Relaxed structures: amorphous Si0.8Sc0.2O1.16N0.5 on 4H-SiC

The learned potential PET-MAD made the insulator by melting and quenching. DFT then relaxed each cell, the stacks only partly.

A periodic stack with two interfaces, and hydrogen caps where the channel is cut (C120H24N25O58Sc9Si155), relaxed in r2SCAN:
391
Lattice="9.2284 5.328 0 -9.2284 5.328 0 0 0 46.1432" pbc="T T T"
Si 6.184 5.368 0.008
Si 4.629 2.682 0.09
Si -3.093 5.366 0.06
Si -1.567 7.999 0.09
Si 1.538 2.662 0.308
C -3.074 1.801 0.628
C -0.022 1.793 0.594
C -4.598 4.409 0.606
C 1.543 4.444 0.614
C -1.522 4.479 0.6
C 4.639 4.458 0.64
C 7.748 4.481 0.561
C -6.155 7.064 0.563
C 3.05 7.064 0.551
C 1.548 9.748 0.602
C -0.019 7.104 0.657
C -3.093 7.12 0.752
Si -3.081 1.787 2.501
Si -0.011 1.772 2.53
Si -4.617 4.428 2.488
Si 1.538 4.448 2.539
Si -1.538 4.451 2.501
Si 4.623 4.45 2.516
Si -6.15 7.087 2.523
Si -0.006 7.103 2.522
Si 3.075 7.095 2.471
Si -1.518 9.777 2.485
Si 1.538 9.758 2.486
Si -3.077 7.107 2.568
C -1.538 0.888 3.142
C 1.538 0.888 3.142
C -6.152 3.552 3.142
C -3.076 3.552 3.142
C 0 3.552 3.142
C 3.076 3.552 3.142
C 6.152 3.552 3.142
C -4.614 6.216 3.142
C -1.538 6.216 3.142
C 1.538 6.216 3.142
C 4.614 6.216 3.142
C 0 8.88 3.142
Si -1.538 0.888 5.036
Si 1.538 0.888 5.036
Si -6.152 3.552 5.036
Si -3.076 3.552 5.036
Si 0 3.552 5.036
Si 3.076 3.552 5.036
Si 6.152 3.552 5.036
Si -4.614 6.216 5.036
Si -1.538 6.216 5.036
Si 1.538 6.216 5.036
Si 4.614 6.216 5.036
Si 0 8.88 5.036
C -3.076 1.776 5.666
C 0 1.776 5.666
C 3.076 1.776 5.666
C -7.69 4.44 5.666
C -4.614 4.44 5.666
C -1.538 4.44 5.666
C 1.538 4.44 5.666
C 4.614 4.44 5.666
C 7.69 4.44 5.666
C -3.076 7.104 5.666
C 0 7.104 5.666
C 3.076 7.104 5.666
Si -3.076 1.776 7.554
Si 0 1.776 7.554
Si 3.076 1.776 7.554
Si -7.69 4.44 7.554
Si -4.614 4.44 7.554
Si -1.538 4.44 7.554
Si 1.538 4.44 7.554
Si 4.614 4.44 7.554
Si 7.69 4.44 7.554
Si -3.076 7.104 7.554
Si 0 7.104 7.554
Si 3.076 7.104 7.554
C 0 0 8.178
C -4.614 2.664 8.178
C -1.538 2.664 8.178
C 1.538 2.664 8.178
C 4.614 2.664 8.178
C -6.152 5.328 8.178
C -3.076 5.328 8.178
C 0 5.328 8.178
C 3.076 5.328 8.178
C 6.152 5.328 8.178
C -1.538 7.992 8.178
C 1.538 7.992 8.178
Si 0 0 10.071
Si -4.614 2.664 10.071
Si -1.538 2.664 10.071
Si 1.538 2.664 10.071
Si 4.614 2.664 10.071
Si -6.152 5.328 10.071
Si -3.076 5.328 10.071
Si 0 5.328 10.071
Si 3.076 5.328 10.071
Si 6.152 5.328 10.071
Si -1.538 7.992 10.071
Si 1.538 7.992 10.071
C -3.076 1.776 10.702
C 0 1.776 10.702
C 3.076 1.776 10.702
C -7.69 4.44 10.702
C -4.614 4.44 10.702
C -1.538 4.44 10.702
C 1.538 4.44 10.702
C 4.614 4.44 10.702
C 7.69 4.44 10.702
C -3.076 7.104 10.702
C 0 7.104 10.702
C 3.076 7.104 10.702
H -3.076 1.776 11.772
H 0 1.776 11.772
H 3.076 1.776 11.772
H -7.69 4.44 11.772
H -4.614 4.44 11.772
H -1.538 4.44 11.772
H 1.538 4.44 11.772
H 4.614 4.44 11.772
H 7.69 4.44 11.772
H -3.076 7.104 11.772
H 0 7.104 11.772
H 3.076 7.104 11.772
H -3.076 1.776 15.632
H 0 1.776 15.632
H 3.076 1.776 15.632
H -7.69 4.44 15.632
H -4.614 4.44 15.632
H -1.538 4.44 15.632
H 1.538 4.44 15.632
H 4.614 4.44 15.632
H 7.69 4.44 15.632
H -3.076 7.104 15.632
H 0 7.104 15.632
H 3.076 7.104 15.632
C -3.076 1.776 16.702
C 0 1.776 16.702
C 3.076 1.776 16.702
C -7.69 4.44 16.702
C -4.614 4.44 16.702
C -1.538 4.44 16.702
C 1.538 4.44 16.702
C 4.614 4.44 16.702
C 7.69 4.44 16.702
C -3.076 7.104 16.702
C 0 7.104 16.702
C 3.076 7.104 16.702
Si 0 0 17.333
Si -4.614 2.664 17.333
Si -1.538 2.664 17.333
Si 1.538 2.664 17.333
Si 4.614 2.664 17.333
Si -6.152 5.328 17.333
Si -3.076 5.328 17.333
Si 0 5.328 17.333
Si 3.076 5.328 17.333
Si 6.152 5.328 17.333
Si -1.538 7.992 17.333
Si 1.538 7.992 17.333
C 0 0 19.227
C -4.614 2.664 19.227
C -1.538 2.664 19.227
C 1.538 2.664 19.227
C 4.614 2.664 19.227
C -6.152 5.328 19.227
C -3.076 5.328 19.227
C 0 5.328 19.227
C 3.076 5.328 19.227
C 6.152 5.328 19.227
C -1.538 7.992 19.227
C 1.538 7.992 19.227
Si -3.076 1.776 19.85
Si 0 1.776 19.85
Si 3.076 1.776 19.85
Si -7.69 4.44 19.85
Si -4.614 4.44 19.85
Si -1.538 4.44 19.85
Si 1.538 4.44 19.85
Si 4.614 4.44 19.85
Si 7.69 4.44 19.85
Si -3.076 7.104 19.85
Si 0 7.104 19.85
Si 3.076 7.104 19.85
C -3.076 1.776 21.738
C 0 1.776 21.738
C 3.076 1.776 21.738
C -7.69 4.44 21.738
C -4.614 4.44 21.738
C -1.538 4.44 21.738
C 1.538 4.44 21.738
C 4.614 4.44 21.738
C 7.69 4.44 21.738
C -3.076 7.104 21.738
C 0 7.104 21.738
C 3.076 7.104 21.738
Si -1.538 0.888 22.369
Si 1.538 0.888 22.369
Si -6.152 3.552 22.369
Si -3.076 3.552 22.369
Si 0 3.552 22.369
Si 3.076 3.552 22.369
Si 6.152 3.552 22.369
Si -4.614 6.216 22.369
Si -1.538 6.216 22.369
Si 1.538 6.216 22.369
Si 4.614 6.216 22.369
Si 0 8.88 22.369
C -1.538 0.888 24.262
C 1.538 0.888 24.262
C -6.152 3.552 24.262
C -3.076 3.552 24.262
C 0 3.552 24.262
C 3.076 3.552 24.262
C 6.152 3.552 24.262
C -4.614 6.216 24.262
C -1.538 6.216 24.262
C 1.538 6.216 24.262
C 4.614 6.216 24.262
C 0 8.88 24.262
Si -0.007 1.778 24.912
Si 3.072 1.777 24.937
Si -4.614 4.444 24.86
Si -1.534 4.438 24.911
Si 1.526 4.44 24.94
Si 4.622 4.423 24.899
Si 7.698 4.449 24.908
Si -3.074 7.113 24.888
Si 0.002 7.099 24.872
Si 3.077 7.084 24.866
Si 6.149 7.103 24.858
Si 1.532 9.77 24.872
C -4.613 4.454 26.713
C 3.076 7.041 26.724
C 0.01 7.102 26.734
C 6.129 7.107 26.707
C 1.527 9.762 26.732
C -0.034 1.788 26.816
C -1.54 4.436 26.829
C 4.639 4.383 26.786
C 7.715 4.477 26.831
C -3.046 7.121 26.766
C 3.054 1.766 26.91
C 1.501 4.44 26.91
Si -3.085 5.348 27.346
Si 1.556 7.968 27.295
Si 4.584 7.994 27.285
Si -1.612 2.652 27.419
Si -6.16 5.271 27.377
Si 3.105 5.263 27.432
Si 6.151 5.361 27.381
Si -1.484 8.021 27.372
Si 1.467 2.654 27.528
Si -9.178 5.352 27.459
Si -0.05 5.389 27.498
Si -4.572 7.923 27.515
O 1.762 8 28.907
O -1.938 2.525 29.041
O -6.163 4.972 28.995
O -3.106 5.528 28.952
N 4.509 8.02 29.002
O -1.224 8.067 28.982
O 0.296 0.175 29.098
O 3.317 4.938 29.051
N 5.941 5.531 29.103
O -0.232 5.665 29.13
O 1.235 2.558 29.188
N -4.376 7.958 29.322
Si 4.782 4.367 29.628
Si 3.053 8.753 29.602
Si 5.889 7.222 29.686
Si -0.821 6.904 30.056
Si 0.81 1.301 30.178
Si -3.607 6.321 30.276
O -4.306 5.093 31.1
N -2.243 6.884 31.105
O 2.627 8.704 31.113
O 4.707 4.603 31.237
O 2.111 1.395 31.306
N -3.615 2.096 31.334
O 0.088 7.219 31.373
O -0.164 1.104 31.503
Sc 3.104 3.341 31.95
Si -3.82 3.793 32.14
Si 5.068 6.028 32.141
Si -1.19 7.256 32.47
Si 1.081 0.921 32.638
O 3.584 6.374 32.577
Si 2.539 8.801 32.726
N -2.416 4.02 32.876
O -5.142 3.708 33.117
N -7.825 4.691 33.221
O 6.074 5.332 33.162
N 1.918 4.476 33.357
N -1.12 8.765 33.358
N 3.719 2.461 33.548
O -1.137 6.204 33.698
N 1.675 7.602 33.651
O 1.082 1.991 33.844
Si 2.48 6.036 33.755
Si 6.998 4.466 34.147
Si -2.133 4.967 34.149
Si 0.485 8.795 34.167
Si 2.269 3.095 34.302
O -3.411 5.707 34.985
O 3.399 5.913 35.071
O 6.058 3.668 35.327
O 7.492 5.519 35.3
O -1.522 4.083 35.443
Sc -4.52 7.452 35.398
N 0.386 8.953 35.803
O 2.711 3.108 35.862
O -4.838 2.959 35.952
Si 3.963 6.723 36.388
Si 6.428 4.98 36.486
Sc 2.441 8.998 36.64
Sc -3.669 4.527 36.672
O 0.62 5.074 36.666
Si -0.712 4.126 36.857
N 5.189 5.831 37.057
N 2.5 7.117 37.214
Si -0.202 8.883 37.387
O -0.022 2.739 37.461
N -4.151 6.776 37.498
Sc 1.938 3.521 37.745
N 7.381 4.288 37.789
O -5.382 4.554 37.79
Si 1.168 6.28 37.803
O 2.364 1.446 37.851
N -1.89 4.716 37.919
N -0.209 7.318 38.081
O 0.972 9.82 38.082
Si -5.467 6.077 38.333
Sc -2.286 7.026 38.479
Sc 0.522 1.034 38.668
O 1.769 5.152 38.826
Si 6.976 4.883 39.42
Si -1.775 4.484 39.611
O 5.952 6.054 39.878
O -2.705 3.212 39.975
O 8.472 5.184 40.017
O -5.712 5.835 39.963
N 1.43 2.275 40.137
N -2.249 5.982 40.204
O -2.815 8.834 40.196
O -0.297 4.234 40.261
Si -3.496 2.087 40.81
Si 2.82 1.653 40.879
O 3.974 2.791 40.856
Si 0.754 3.421 41.177
O 4.265 7.891 41.272
Si 5.355 3.267 41.499
Sc -0.352 9.078 41.541
Si -1.865 6.16 41.816
O 1.98 4.178 42.023
N -0.381 6.984 42.227
N -2.675 1.822 42.324
N 4.808 4.748 42.345
O 1.434 9.523 42.348
O -0.125 2.796 42.403
O -6.862 6.593 42.412
N -3.153 7.266 42.368
O -2.003 4.625 42.506
O 7.448 4.554 42.52
Si 3.119 5.008 42.824
O 2.327 6.507 42.783
Si -1.636 3.074 42.911
Si 6.272 5.566 42.952
Sc 3.372 8.421 42.961
Si -7.447 5.424 43.399
Si 0.739 6.682 43.43
Si -3.164 7.189 44.02
N -6.161 4.924 44.341
O 0.456 0.343 44.418
O -1.57 2.855 44.524
O 3.087 4.872 44.48
O 0.253 5.49 44.478
O 4.514 7.844 44.456
O 1.248 7.888 44.487
O 6.195 5.503 44.561
O -3.146 5.658 44.602
O -4.474 7.945 44.613
O -1.8 7.889 44.63
Si -6.121 5.204 45.992
Si -9.126 5.367 46.024
Si -1.574 2.72 46.12
Si 3.11 5.264 46.068
Si 0.014 5.367 46.105
Si 1.49 7.973 46.123
Si 4.601 7.961 46.055

A periodic stack with two interfaces, and hydrogen caps where the channel is cut (C120H24N25O58Sc9Si155), relaxed in r2SCAN:
391
Lattice="9.2284 5.328 0 -9.2284 5.328 0 0 0 46.5582" pbc="T T T"
Si -9.212 5.32 0.045
Si -6.204 5.346 0.017
Si 1.546 7.976 0.029
Si 4.553 2.672 0.074
Si 3.074 5.332 0.083
Si -1.48 8.012 0.086
C -1.579 4.362 0.459
C -0.015 1.761 0.648
C 3.031 1.776 0.65
C -4.647 4.467 0.616
C 1.502 4.459 0.6
C 7.677 4.467 0.622
C -3.072 7.111 0.59
C 3.093 7.129 0.639
C 6.104 7.081 0.587
C 1.532 9.743 0.649
C 4.595 4.425 0.692
C 0.015 7.089 0.695
Si -0.006 1.777 2.516
Si 3.064 1.775 2.525
Si -4.621 4.442 2.511
Si -1.545 4.415 2.45
Si 1.528 4.441 2.5
Si 4.614 4.437 2.546
Si 7.688 4.45 2.519
Si -3.073 7.1 2.507
Si 0.01 7.097 2.541
Si 3.082 7.112 2.524
Si 6.144 7.101 2.495
Si 1.538 9.76 2.53
C -1.538 0.888 3.142
C 1.538 0.888 3.142
C -6.152 3.552 3.142
C -3.076 3.552 3.142
C 0 3.552 3.142
C 3.076 3.552 3.142
C 6.152 3.552 3.142
C -4.614 6.216 3.142
C -1.538 6.216 3.142
C 1.538 6.216 3.142
C 4.614 6.216 3.142
C 0 8.88 3.142
Si -1.538 0.888 5.036
Si 1.538 0.888 5.036
Si -6.152 3.552 5.036
Si -3.076 3.552 5.036
Si 0 3.552 5.036
Si 3.076 3.552 5.036
Si 6.152 3.552 5.036
Si -4.614 6.216 5.036
Si -1.538 6.216 5.036
Si 1.538 6.216 5.036
Si 4.614 6.216 5.036
Si 0 8.88 5.036
C -3.076 1.776 5.666
C 0 1.776 5.666
C 3.076 1.776 5.666
C -7.69 4.44 5.666
C -4.614 4.44 5.666
C -1.538 4.44 5.666
C 1.538 4.44 5.666
C 4.614 4.44 5.666
C 7.69 4.44 5.666
C -3.076 7.104 5.666
C 0 7.104 5.666
C 3.076 7.104 5.666
Si -3.076 1.776 7.554
Si 0 1.776 7.554
Si 3.076 1.776 7.554
Si -7.69 4.44 7.554
Si -4.614 4.44 7.554
Si -1.538 4.44 7.554
Si 1.538 4.44 7.554
Si 4.614 4.44 7.554
Si 7.69 4.44 7.554
Si -3.076 7.104 7.554
Si 0 7.104 7.554
Si 3.076 7.104 7.554
C 0 0 8.178
C -4.614 2.664 8.178
C -1.538 2.664 8.178
C 1.538 2.664 8.178
C 4.614 2.664 8.178
C -6.152 5.328 8.178
C -3.076 5.328 8.178
C 0 5.328 8.178
C 3.076 5.328 8.178
C 6.152 5.328 8.178
C -1.538 7.992 8.178
C 1.538 7.992 8.178
Si 0 0 10.071
Si -4.614 2.664 10.071
Si -1.538 2.664 10.071
Si 1.538 2.664 10.071
Si 4.614 2.664 10.071
Si -6.152 5.328 10.071
Si -3.076 5.328 10.071
Si 0 5.328 10.071
Si 3.076 5.328 10.071
Si 6.152 5.328 10.071
Si -1.538 7.992 10.071
Si 1.538 7.992 10.071
C -3.076 1.776 10.702
C 0 1.776 10.702
C 3.076 1.776 10.702
C -7.69 4.44 10.702
C -4.614 4.44 10.702
C -1.538 4.44 10.702
C 1.538 4.44 10.702
C 4.614 4.44 10.702
C 7.69 4.44 10.702
C -3.076 7.104 10.702
C 0 7.104 10.702
C 3.076 7.104 10.702
H -3.076 1.776 11.772
H 0 1.776 11.772
H 3.076 1.776 11.772
H -7.69 4.44 11.772
H -4.614 4.44 11.772
H -1.538 4.44 11.772
H 1.538 4.44 11.772
H 4.614 4.44 11.772
H 7.69 4.44 11.772
H -3.076 7.104 11.772
H 0 7.104 11.772
H 3.076 7.104 11.772
H -3.076 1.776 15.632
H 0 1.776 15.632
H 3.076 1.776 15.632
H -7.69 4.44 15.632
H -4.614 4.44 15.632
H -1.538 4.44 15.632
H 1.538 4.44 15.632
H 4.614 4.44 15.632
H 7.69 4.44 15.632
H -3.076 7.104 15.632
H 0 7.104 15.632
H 3.076 7.104 15.632
C -3.076 1.776 16.702
C 0 1.776 16.702
C 3.076 1.776 16.702
C -7.69 4.44 16.702
C -4.614 4.44 16.702
C -1.538 4.44 16.702
C 1.538 4.44 16.702
C 4.614 4.44 16.702
C 7.69 4.44 16.702
C -3.076 7.104 16.702
C 0 7.104 16.702
C 3.076 7.104 16.702
Si 0 0 17.333
Si -4.614 2.664 17.333
Si -1.538 2.664 17.333
Si 1.538 2.664 17.333
Si 4.614 2.664 17.333
Si -6.152 5.328 17.333
Si -3.076 5.328 17.333
Si 0 5.328 17.333
Si 3.076 5.328 17.333
Si 6.152 5.328 17.333
Si -1.538 7.992 17.333
Si 1.538 7.992 17.333
C 0 0 19.227
C -4.614 2.664 19.227
C -1.538 2.664 19.227
C 1.538 2.664 19.227
C 4.614 2.664 19.227
C -6.152 5.328 19.227
C -3.076 5.328 19.227
C 0 5.328 19.227
C 3.076 5.328 19.227
C 6.152 5.328 19.227
C -1.538 7.992 19.227
C 1.538 7.992 19.227
Si -3.076 1.776 19.85
Si 0 1.776 19.85
Si 3.076 1.776 19.85
Si -7.69 4.44 19.85
Si -4.614 4.44 19.85
Si -1.538 4.44 19.85
Si 1.538 4.44 19.85
Si 4.614 4.44 19.85
Si 7.69 4.44 19.85
Si -3.076 7.104 19.85
Si 0 7.104 19.85
Si 3.076 7.104 19.85
C -3.076 1.776 21.738
C 0 1.776 21.738
C 3.076 1.776 21.738
C -7.69 4.44 21.738
C -4.614 4.44 21.738
C -1.538 4.44 21.738
C 1.538 4.44 21.738
C 4.614 4.44 21.738
C 7.69 4.44 21.738
C -3.076 7.104 21.738
C 0 7.104 21.738
C 3.076 7.104 21.738
Si -1.538 0.888 22.369
Si 1.538 0.888 22.369
Si -6.152 3.552 22.369
Si -3.076 3.552 22.369
Si 0 3.552 22.369
Si 3.076 3.552 22.369
Si 6.152 3.552 22.369
Si -4.614 6.216 22.369
Si -1.538 6.216 22.369
Si 1.538 6.216 22.369
Si 4.614 6.216 22.369
Si 0 8.88 22.369
C -1.538 0.888 24.262
C 1.538 0.888 24.262
C -6.152 3.552 24.262
C -3.076 3.552 24.262
C 0 3.552 24.262
C 3.076 3.552 24.262
C 6.152 3.552 24.262
C -4.614 6.216 24.262
C -1.538 6.216 24.262
C 1.538 6.216 24.262
C 4.614 6.216 24.262
C 0 8.88 24.262
Si -3.071 1.776 24.849
Si -1.529 4.445 24.841
Si 0.02 1.762 24.93
Si -4.617 4.438 24.88
Si 1.537 4.439 24.908
Si 4.632 4.439 24.911
Si 7.697 4.448 24.925
Si -6.163 7.096 24.942
Si -3.077 7.108 24.858
Si -0.014 7.116 24.873
Si 3.083 7.102 24.904
Si 1.535 9.765 24.899
C -3.038 1.795 26.687
C -4.604 4.428 26.743
C -1.502 4.464 26.679
C -3.083 7.109 26.7
C 4.677 4.439 26.832
C 1.541 4.472 26.803
C -0.042 7.146 26.756
C 3.11 7.091 26.849
C 1.542 9.732 26.785
C 0.047 1.752 26.856
C 7.714 4.466 26.864
C -6.181 7.085 26.873
Si -1.491 2.708 27.262
Si -3.048 5.331 27.284
Si -0.031 5.376 27.341
Si 1.524 7.95 27.33
Si -4.528 2.668 27.378
Si 3.123 5.288 27.415
Si 6.21 5.425 27.428
Si -4.608 7.939 27.394
Si -1.628 8.009 27.413
Si -6.144 5.245 27.476
Si 1.525 2.724 27.578
Si 0.066 10.615 27.572
O -1.531 2.857 28.863
O -3.007 5.384 28.863
O -4.168 2.624 28.999
O 3.227 5.123 29.039
O -0.18 5.678 28.954
O -4.553 7.755 29.017
N -6.179 4.805 29.148
O 6.435 5.831 29.089
O 1.366 7.846 29.082
O -1.954 8.094 29.075
N 1.474 3.004 29.283
N 0.254 10.366 29.327
Si -2.587 2.091 29.808
Si 1.653 9.51 29.84
Si 0.562 6.605 30.035
Si 2.303 4.275 30.096
Sc -4.28 4.517 30.059
Si -3.311 7.749 30.075
Sc 7.574 4.692 30.53
O 1.528 5.589 30.792
O -1.317 1.488 30.926
Sc 0.757 1.967 30.993
O -3.034 3.125 31.007
O -3.437 6.372 31.005
N 5.88 3.703 31.129
O -0.35 7.442 31.083
O 2.862 3.53 31.411
N 1.757 8.901 31.472
N -4.957 4.625 32.053
Si 0.226 8.503 32.242
O 0.109 3.528 32.454
Sc 4.469 3.524 32.527
Si -3.95 5.857 32.508
Si 3.179 8.802 32.476
N -0.84 9.756 32.451
O 1.556 1.061 32.582
Sc -1.894 2.826 32.6
O 3.756 7.23 32.667
N 6.305 6.407 33.11
O -2.568 5.175 33.188
O -4.447 7.106 33.354
Si 7.568 5.358 33.593
O 0.446 7.699 33.615
Si 4.773 6.541 33.737
Si 0.47 3.949 34.012
O 2.684 9.058 33.977
O -0.619 1.226 34.065
Si 1.024 1.254 34.072
O 4.468 4.923 34.245
O 1.041 5.401 34.527
O 1.39 2.765 34.625
O -1.08 3.839 34.632
Si -2.053 5.158 34.753
O 7 4.476 34.867
Si 0.298 6.835 34.949
O 4.662 7.324 35.169
O -7.841 5.503 35.255
Si -7.055 4.114 35.385
Si 5.503 4.385 35.508
N -1.26 6.47 35.462
O -3.406 4.844 35.601
O 5.126 2.959 36.036
O 1.253 8.012 36.017
N -5.932 3.995 36.629
O 5.355 5.421 36.78
Si 4.718 6.943 36.765
Sc -2.929 6.93 36.85
Si -4.258 4.357 36.958
Si 2.391 8.119 37.505
N -3.587 2.869 37.564
N 3.245 6.702 37.626
O -4.08 5.643 37.854
O -2.246 7.557 38.496
O 1.601 8.994 38.63
Sc 4.147 5.126 38.996
Si -3.449 2.556 39.286
O 5.556 6.314 39.446
N 4.597 2.991 39.702
Si -7.43 4.628 39.947
Si -3.024 7.595 39.894
O -4.535 3.554 39.974
Si 3.356 2.008 40.1
N -5.996 5.663 40.055
O 0.601 0.4 40.234
O -2.159 2.91 40.256
O 2.974 5.543 40.427
O -3.366 6.077 40.547
O 2.003 2.549 40.775
Si -4.554 4.971 40.767
O -1.962 8.504 40.766
O 1.841 8.954 41.18
Si 0.852 1.516 41.404
Si -1.948 2.629 41.843
Si 2.898 5.464 41.997
N -0.324 2.402 42.132
N -4.881 4.628 42.436
Si -1.66 8.541 42.36
O 1.499 4.912 42.517
O 6.376 6.765 42.514
O 4.154 4.575 42.643
O -7.654 6.002 42.724
O 3.105 6.998 42.716
O -0.245 7.706 42.744
Sc -6.782 3.934 42.907
O -2.37 3.854 42.918
O 7.843 4.758 42.926
N -2.978 7.749 42.943
Sc 0.246 3.933 43.533
Si -3.844 4.129 43.67
Si 7.066 5.957 43.761
Si -3.706 7.02 44.113
Si 4.524 4.399 44.21
Si 1.441 1.013 44.337
Si 3.194 7.03 44.345
Si 0.033 7.184 44.257
N -4.745 2.875 44.721
O -1.618 1.908 44.83
N 1.363 2.609 44.815
N 5.974 5.162 44.8
N -3.493 5.46 44.779
N -0.123 5.582 44.788
N 1.649 7.798 44.797
N 4.484 2.785 44.904
N 3.321 5.444 44.949
O -6.462 5.479 44.907
O -8.989 5.393 44.959
O -1.113 8.072 45.062
Si -1.565 2.476 46.435
Si -4.612 2.722 46.513
Si 1.491 2.693 46.529
Si -3.131 5.335 46.497
Si 6.099 5.292 46.535
Si -0.046 5.353 46.475
